Relaxed crystal structures

Sr3Ga2SnGe3O14 (P321), relaxed in r2SCAN:
{"group": "P321", "cell": {"a": 8.398, "c": 5.106}, "sites": [["Sr", "3e", 0.4306, 0, 0], ["Ge", "3f", 0.7472, 0, 0.5], ["Ga", "2d", "1/3", "2/3", 0.4887], ["Sn", "1a", 0, 0, 0], ["O", "2d", "1/3", "2/3", 0.8354], ["O", "6g", 0.0946, 0.2223, 0.7511], ["O", "6g", 0.1534, 0.7006, 0.3237]]}

Ca3Ga3Ge2SbO14 (P321), relaxed in r2SCAN:
{"group": "P321", "cell": {"a": 8.176, "c": 5.052}, "sites": [["Ca", "3e", 0.4244, 0, 0], ["Ga", "3f", 0.753, 0, 0.5], ["Ge", "2d", "1/3", "2/3", 0.4583], ["Sb", "1a", 0, 0, 0], ["O", "2d", "1/3", "2/3", 0.7992], ["O", "6g", 0.0804, 0.2221, 0.764], ["O", "6g", 0.1467, 0.6811, 0.3029]]}

Ca3Ga3Ge2SbO14 (P321), relaxed in PBEsol:
{"group": "P321", "cell": {"a": 8.149, "c": 5.052}, "sites": [["Ca", "3e", 0.4254, 0, 0], ["Ga", "3f", 0.7541, 0, 0.5], ["Ge", "2d", "1/3", "2/3", 0.4592], ["Sb", "1a", 0, 0, 0], ["O", "2d", "1/3", "2/3", 0.8006], ["O", "6g", 0.0784, 0.223, 0.763], ["O", "6g", 0.1458, 0.6806, 0.3012]]}

Ba3Ga3Sn2SbO14 (P321), relaxed in r2SCAN:
{"group": "P321", "cell": {"a": 8.833, "c": 5.25}, "sites": [["Ba", "3e", 0.4238, 0, 0], ["Ga", "3f", 0.764, 0, 0.5], ["Sn", "2d", "1/3", "2/3", 0.487], ["Sb", "1a", 0, 0, 0], ["O", "2d", "1/3", "2/3", 0.8519], ["O", "6g", 0.0905, 0.2085, 0.7703], ["O", "6g", 0.1568, 0.7112, 0.3346]]}

Y3Ga5GeO14 (P321), no spin, relaxed in r2SCAN:
{"group": "P321", "cell": {"a": 7.953, "c": 5.022}, "sites": [["Y", "3e", 0.4227, 0, 0], ["Ga", "3f", 0.7621, 0, 0.5], ["Ga", "2d", "1/3", "2/3", 0.4634], ["Ge", "1a", 0, 0, 0], ["O", "2d", "1/3", "2/3", 0.8221], ["O", "6g", 0.0679, 0.2162, 0.7671], ["O", "6g", 0.1332, 0.6739, 0.2882]]}

Sr3InGa3O6(AsO4)2 (P321), relaxed in PBEsol:
{"group": "P321", "cell": {"a": 8.305, "c": 5.29}, "sites": [["Sr", "3e", 0.4179, 0, 0], ["Ga", "3f", 0.7687, 0, 0.5], ["As", "2d", "1/3", "2/3", 0.4665], ["In", "1a", 0, 0, 0], ["O", "2d", "1/3", "2/3", 0.7834], ["O", "6g", 0.0892, 0.2358, 0.7511], ["O", "6g", 0.1544, 0.6812, 0.3265]]}

Na3Ga3(TeO6)(AsO4)2 (P321), relaxed in PBEsol:
{"group": "P321", "cell": {"a": 8.288, "c": 4.993}, "sites": [["Na", "3e", 0.4233, 0, 0], ["Ga", "3f", 0.7491, 0, 0.5], ["As", "2d", "1/3", "2/3", 0.46], ["Te", "1a", 0, 0, 0], ["O", "2d", "1/3", "2/3", 0.7907], ["O", "6g", 0.0866, 0.2171, 0.7713], ["O", "6g", 0.1556, 0.6852, 0.3133]]}

Cd3Ga3SbSi2O14 (P321), relaxed in PBEsol:
{"group": "P321", "cell": {"a": 8.028, "c": 4.949}, "sites": [["Cd", "3e", 0.4255, 0, 0], ["Ga", "3f", 0.7444, 0, 0.5], ["Si", "2d", "1/3", "2/3", 0.4433], ["Sb", "1a", 0, 0, 0], ["O", "2d", "1/3", "2/3", 0.7681], ["O", "6g", 0.0787, 0.2265, 0.7608], ["O", "6g", 0.1459, 0.666, 0.3023]]}

Sr3Ga2Ge4O14 (P321), relaxed in r2SCAN:
{"group": "P321", "cell": {"a": 8.361, "c": 4.954}, "sites": [["Sr", "3e", 0.4272, 0, 0], ["Ge", "3f", 0.7562, 0, 0.5], ["Ga", "2d", "1/3", "2/3", 0.4888], ["Ge", "1a", 0, 0, 0], ["O", "2d", "1/3", "2/3", 0.8452], ["O", "6g", 0.0882, 0.2091, 0.7667], ["O", "6g", 0.1567, 0.7091, 0.3266]]}

Sr3Ga2Ge4O14 (P321), relaxed in PBEsol:
{"group": "P321", "cell": {"a": 8.315, "c": 4.958}, "sites": [["Sr", "3e", 0.4284, 0, 0], ["Ge", "3f", 0.7573, 0, 0.5], ["Ga", "2d", "1/3", "2/3", 0.4894], ["Ge", "1a", 0, 0, 0], ["O", "2d", "1/3", "2/3", 0.8457], ["O", "6g", 0.0855, 0.2101, 0.7659], ["O", "6g", 0.156, 0.7083, 0.3231]]}
